Relaxed structures: I4/mmm Sm2O2Te(103) on Fd-3m Ge(110)

2 cells of Sm2O2Te(103) on 3 of Ge(110), with [010] along [1-10]; the film is strained by +0.2% and −2.7% in the plane and +0.7% along its normal. The learned potential PET-MAD placed the film on the substrate, for up to three pairs of terminations. DFT then relaxed up to 6 Å on each side of the interface, with the rest of the substrate held and the rest of the film rigid, and the same atoms of each slab alone.

The interface (66 Ge, 6 H, 28 O, 28 Sm and 14 Te atoms), relaxed in r2SCAN+rVV10:
142
Lattice="4.0008 0 0 0 16.974 0 0 0 56" pbc="T T F"
H 0.011 1.942 7.231
H 2.002 5.136 7.227
H 0.011 7.6 7.231
H 2.002 10.793 7.227
H 0.011 13.258 7.231
H 2.002 16.451 7.227
Ge 0.004 2.852 8.473
Ge 2.004 4.229 8.473
Ge 0.004 8.509 8.473
Ge 2.004 9.887 8.473
Ge 0.004 14.168 8.473
Ge 2.004 15.545 8.473
Ge 2.004 0.001 10.444
Ge 0.004 1.418 10.444
Ge 2.004 5.659 10.444
Ge 0.004 7.076 10.444
Ge 2.004 11.317 10.444
Ge 0.004 12.734 10.444
Ge 0.002 2.829 12.447
Ge 2.003 4.246 12.446
Ge 0.002 8.487 12.447
Ge 2.003 9.904 12.446
Ge 0.002 14.145 12.447
Ge 2.003 15.562 12.446
Ge 2 0 14.447
Ge 0 1.415 14.447
Ge 2 5.658 14.447
Ge 0 7.072 14.447
Ge 2 11.316 14.447
Ge 0 12.73 14.447
Ge 0 2.829 16.448
Ge 2 4.244 16.448
Ge 0 8.487 16.448
Ge 2 9.902 16.448
Ge 0 14.145 16.448
Ge 2 15.559 16.448
Ge 2 0 18.448
Ge 0 1.415 18.448
Ge 2 5.658 18.448
Ge 0 7.072 18.448
Ge 2 11.316 18.448
Ge 0 12.73 18.448
Ge 0 2.829 20.448
Ge 2 4.244 20.448
Ge 0 8.487 20.448
Ge 2 9.902 20.448
Ge 0 14.145 20.448
Ge 2 15.559 20.448
Ge 2 0 22.449
Ge 0 1.415 22.449
Ge 2 5.658 22.449
Ge 0 7.072 22.449
Ge 2 11.316 22.449
Ge 0 12.73 22.449
Ge 1.997 9.892 24.435
Ge 3.991 14.146 24.433
Ge 2 15.531 24.397
Ge 0.016 2.835 24.458
Ge 2.012 4.27 24.492
Ge 0.001 8.482 24.477
Ge 0.072 1.331 26.374
Ge 1.916 11.358 26.363
Ge 3.934 12.747 26.436
Ge 2.068 16.893 26.388
Ge 2.006 5.706 26.544
Ge 3.994 7.129 26.57
Ge 2.14 3.945 28.26
Ge 0.063 14.314 28.335
Ge 3.892 8.839 28.382
Ge 0.126 2.481 28.51
Ge 1.929 10.301 28.54
Ge 2.062 15.827 28.585
O 2.232 4.568 30.117
O 0.094 13.37 30.105
Te 2.916 8.038 30.897
Sm 0.273 5.259 30.996
Sm 0.105 11.14 30.955
Sm 2.175 2.223 31.058
Sm 2.101 14.159 31.069
Te 0.123 16.699 31.459
O 0.167 3.243 31.825
O 2.114 11.959 31.752
O 0.154 10.493 33.182
O 2.152 2.012 33.337
Te 2.067 5.606 33.874
Sm 0.146 8.347 33.952
Sm 2.144 11.314 34.013
Te 0.145 13.995 34.023
Sm 2.146 16.815 34.007
Sm 0.151 2.779 34.101
O 2.15 9.119 34.719
O 0.146 0.647 34.848
O 0.145 7.774 36.211
O 2.146 16.261 36.211
Sm 0.145 5.712 36.834
Sm 2.145 14.199 36.834
Te 2.148 2.829 36.942
Te 0.147 11.316 36.942
Sm 2.147 8.441 37.045
Sm 0.146 16.928 37.045
O 2.145 6.38 37.669
O 0.145 14.867 37.669
O 0.145 5.106 39.132
O 2.146 13.593 39.132
Sm 0.145 3.043 39.755
Sm 2.145 11.53 39.755
Te 2.148 0.16 39.863
Te 0.147 8.647 39.863
Sm 2.147 5.773 39.966
Sm 0.146 14.26 39.966
O 2.145 3.712 40.589
O 0.145 12.199 40.589
O 0.145 2.438 42.053
O 2.146 10.925 42.053
Sm 0.145 0.375 42.676
Sm 2.145 8.862 42.676
Te 0.147 5.979 42.783
Te 2.148 14.466 42.783
Sm 2.147 3.105 42.886
Sm 0.146 11.592 42.886
O 2.145 1.044 43.51
O 0.145 9.531 43.51
O 2.146 8.227 44.855
O 0.146 16.714 44.855
Sm 2.145 6.109 45.45
Sm 0.145 14.596 45.45
Te 0.147 3.252 45.627
Te 2.147 11.739 45.627
Sm 2.146 0.484 45.663
Sm 0.146 8.971 45.663
O 0.145 6.818 46.189
O 2.146 15.305 46.189
O 2.145 5.557 47.657
O 0.145 14.044 47.657
Sm 0.145 6.349 48.304
Sm 2.145 14.836 48.304
Sm 2.142 3.499 48.383
Sm 0.141 11.986 48.383
Te 0.144 0.551 48.455
Te 2.145 9.038 48.455
O 0.146 4.26 49.062
O 2.146 12.747 49.062

The strained slab of I4/mmm Sm2O2Te(103) alone (28 O, 28 Sm and 14 Te atoms), relaxed in r2SCAN+rVV10:
70
Lattice="4.0008 0 0 0 16.974 0 0 0 32" pbc="T T F"
O 2.156 4.628 6.521
O 0.156 13.115 6.521
Sm 0.156 5.452 7.234
Te 2.157 8.287 7.218
Sm 2.156 13.939 7.234
Te 0.157 16.773 7.218
Sm 2.156 2.483 7.322
Sm 0.156 10.97 7.322
O 0.155 3.334 8.021
O 2.156 11.821 8.021
O 2.156 2.044 9.515
O 0.156 10.531 9.515
Te 2.155 5.587 10.137
Sm 0.156 8.335 10.088
Te 0.155 14.074 10.137
Sm 2.156 16.822 10.088
Sm 0.156 2.817 10.31
Sm 2.156 11.304 10.31
O 0.155 0.63 10.924
O 2.156 9.117 10.924
O 0.155 7.806 12.35
O 2.155 16.293 12.35
Sm 0.155 5.744 12.973
Sm 2.155 14.231 12.973
Te 2.157 2.861 13.081
Te 0.157 11.348 13.081
Sm 2.156 8.474 13.184
Sm 0.156 16.961 13.184
O 2.155 6.412 13.808
O 0.154 14.899 13.808
O 0.155 5.138 15.271
O 2.155 13.625 15.271
Sm 0.155 3.076 15.894
Sm 2.155 11.563 15.894
Te 2.157 0.193 16.002
Te 0.157 8.68 16.002
Sm 2.156 5.806 16.105
Sm 0.156 14.293 16.105
O 2.155 3.744 16.728
O 0.154 12.231 16.728
O 0.155 2.47 18.192
O 2.155 10.957 18.192
Sm 0.155 0.407 18.815
Sm 2.155 8.895 18.815
Te 0.157 6.011 18.922
Te 2.157 14.498 18.922
Sm 2.156 3.137 19.026
Sm 0.156 11.624 19.026
O 2.155 1.076 19.649
O 0.154 9.563 19.649
O 2.156 8.26 20.994
O 0.155 16.747 20.994
Sm 2.155 6.141 21.59
Sm 0.154 14.628 21.59
Sm 2.156 0.516 21.802
Te 0.157 3.284 21.766
Sm 0.156 9.003 21.802
Te 2.157 11.771 21.766
O 0.155 6.85 22.328
O 2.155 15.337 22.328
O 2.155 5.589 23.796
O 0.154 14.076 23.796
Sm 0.154 6.381 24.444
Sm 2.155 14.868 24.444
Sm 2.151 3.531 24.522
Sm 0.151 12.018 24.522
Te 0.154 0.583 24.595
Te 2.154 9.07 24.595
O 0.155 4.293 25.201
O 2.156 12.78 25.201
